Relaxed point defects in Ti2InN (P63/mmc)

Each is one defect in a periodic cell, named by the atoms that it adds and removes. Nearby atoms may have rearranged, and its site needn't be the most stable one. Unless it was free, the lattice is the bulk crystal's, which may come from another functional.

One Ti vacancy (In24N24Ti47), relaxed in r2SCAN:
95
Lattice="-9.2027 -5.3132 0 9.2027 -5.3132 0 0 0 14.0357" pbc="T T T"
N -6.135 -5.313 0.002
N 0 -5.313 0.002
N 6.135 -5.313 0.002
Ti -1.531 -9.739 1.118
Ti 1.531 -9.739 1.118
Ti -3.067 -7.085 1.119
Ti 0 -7.088 1.118
Ti 3.067 -7.085 1.119
Ti -4.603 -4.426 1.117
Ti -1.534 -4.43 1.117
Ti 1.534 -4.43 1.117
Ti 4.603 -4.426 1.117
Ti -3.065 -1.77 1.117
Ti 0 -1.77 1.119
Ti 3.065 -1.77 1.117
In -3.058 -8.852 3.523
In 0 -8.855 3.528
In 3.058 -8.852 3.523
In -7.676 -6.192 3.523
In -4.62 -6.188 3.496
In -1.532 -6.208 3.523
In 1.532 -6.208 3.523
In 4.62 -6.188 3.496
In 7.676 -6.192 3.523
In 0 -3.564 3.496
In -3.068 -3.542 3.517
In 3.068 -3.542 3.517
Ti -6.153 -7.071 5.91
Ti 6.153 -7.071 5.91
Ti -3.129 -7.049 5.883
Ti 3.129 -7.049 5.883
Ti -4.621 -4.419 5.91
Ti -1.531 -4.449 5.91
Ti 1.531 -4.449 5.91
Ti 4.621 -4.419 5.91
Ti 0 -1.842 5.883
Ti -1.478 -9.709 5.977
Ti 1.478 -9.709 5.977
Ti 0 -7.148 5.977
N -4.612 -7.962 7.017
N 4.612 -7.962 7.017
N -1.605 -7.929 6.986
N 1.605 -7.929 6.986
N -6.163 -5.297 7.037
N -3.08 -5.308 7.017
N 0 -5.345 7.037
N 3.08 -5.308 7.017
N 6.163 -5.297 7.037
N -1.532 -2.67 7.017
N 1.532 -2.67 7.017
N 0 -0.082 6.986
Ti -3.044 -8.831 8.106
Ti 3.044 -8.831 8.106
Ti -4.615 -6.191 8.128
Ti -1.543 -6.231 8.106
Ti 1.543 -6.231 8.106
Ti 4.615 -6.191 8.128
Ti 0 -3.558 8.128
Ti -3.068 -3.542 8.133
Ti 3.068 -3.542 8.133
Ti -1.501 -0.878 8.106
Ti 1.501 -0.878 8.106
In -1.516 -9.73 10.478
In 1.516 -9.73 10.478
In -3.051 -7.094 10.518
In 0 -7.105 10.478
In 3.051 -7.094 10.518
In -4.6 -4.429 10.524
In -1.533 -4.425 10.524
In 1.533 -4.425 10.524
In 4.6 -4.429 10.524
In -3.07 -1.772 10.524
In 0 -1.752 10.518
In 3.07 -1.772 10.524
Ti 0 -8.855 12.901
Ti -7.668 -6.197 12.92
Ti -4.603 -6.197 12.913
Ti -1.532 -6.199 12.92
Ti 1.532 -6.199 12.92
Ti 4.603 -6.197 12.913
Ti 7.668 -6.197 12.92
Ti -6.137 -3.544 12.92
Ti -3.068 -3.542 12.924
Ti 0 -3.545 12.913
Ti 3.068 -3.542 12.924
Ti 6.137 -3.544 12.92
N 0 -10.625 14.031
N -4.602 -7.967 14.033
N -1.532 -7.971 14.031
N 1.532 -7.971 14.031
N 4.602 -7.967 14.033
N -3.07 -5.314 14.033
N 3.07 -5.314 14.033
N -1.532 -2.658 14.033
N 1.532 -2.658 14.033

One N vacancy (In24N23Ti48), relaxed in r2SCAN:
95
Lattice="-9.2027 -5.3132 0 9.2027 -5.3132 0 0 0 14.0357" pbc="T T T"
N -1.547 -7.947 0
N 1.547 -7.947 0
N -6.109 -5.313 0
N -3.068 -5.313 0
N 0 -5.313 0
N 3.068 -5.313 0
N 6.109 -5.313 0
N -4.601 -2.657 0
N -1.547 -2.679 0
N 1.547 -2.679 0
N 4.601 -2.657 0
Ti -3.074 -7.08 1.112
Ti 0 -7.103 1.104
Ti 3.074 -7.08 1.112
Ti -7.63 -4.405 1.098
Ti -4.594 -4.424 1.112
Ti -1.534 -4.436 1.112
Ti 1.534 -4.436 1.112
Ti 4.594 -4.424 1.112
Ti 7.63 -4.405 1.098
Ti -3.051 -1.762 1.104
Ti 0 -1.816 1.098
Ti 3.051 -1.762 1.104
In 0 -8.865 3.509
In -4.608 -6.197 3.508
In -1.532 -6.205 3.508
In 1.532 -6.205 3.508
In 4.608 -6.197 3.508
In -6.138 -3.544 3.503
In -3.063 -3.537 3.508
In 0 -3.539 3.503
In 3.063 -3.537 3.508
In 6.138 -3.544 3.503
In -1.525 -0.881 3.509
In 1.525 -0.881 3.509
Ti -3.067 -7.084 5.902
Ti 0 -7.083 5.905
Ti 3.067 -7.084 5.902
Ti -7.667 -4.427 5.899
Ti -4.602 -4.428 5.902
Ti -1.534 -4.427 5.902
Ti 1.534 -4.427 5.902
Ti 4.602 -4.428 5.902
Ti 7.667 -4.427 5.899
Ti -3.069 -1.772 5.905
Ti 0 -1.773 5.899
Ti 3.069 -1.772 5.905
N -1.534 -7.969 7.018
N 1.534 -7.969 7.018
N -6.135 -5.313 7.018
N -3.068 -5.313 7.018
N 0 -5.313 7.018
N 3.068 -5.313 7.018
N 6.135 -5.313 7.018
N -4.601 -2.657 7.018
N -1.534 -2.657 7.018
N 1.534 -2.657 7.018
N 4.601 -2.657 7.018
N 0 0 7.018
Ti 0 -8.854 8.137
Ti -4.602 -6.198 8.134
Ti -1.534 -6.199 8.134
Ti 1.534 -6.199 8.134
Ti 4.602 -6.198 8.134
Ti -6.134 -3.541 8.13
Ti -3.067 -3.542 8.134
Ti 0 -3.544 8.13
Ti 3.067 -3.542 8.134
Ti 6.134 -3.541 8.13
Ti -1.535 -0.886 8.137
Ti 1.535 -0.886 8.137
In -3.063 -7.089 10.527
In 0 -7.088 10.533
In 3.063 -7.089 10.527
In -7.677 -4.432 10.527
In -4.608 -4.429 10.527
In -1.532 -4.422 10.527
In 1.532 -4.422 10.527
In 4.608 -4.429 10.527
In 7.677 -4.432 10.527
In -3.065 -1.769 10.533
In 0 -1.761 10.527
In 3.065 -1.769 10.533
Ti 0 -8.811 12.938
Ti -4.594 -6.203 12.924
Ti -1.534 -6.191 12.924
Ti 1.534 -6.191 12.924
Ti 4.594 -6.203 12.924
Ti -6.151 -3.552 12.931
Ti 6.151 -3.552 12.931
Ti -3.074 -3.546 12.924
Ti 0 -3.523 12.931
Ti 3.074 -3.546 12.924
Ti -1.572 -0.908 12.938
Ti 1.572 -0.908 12.938
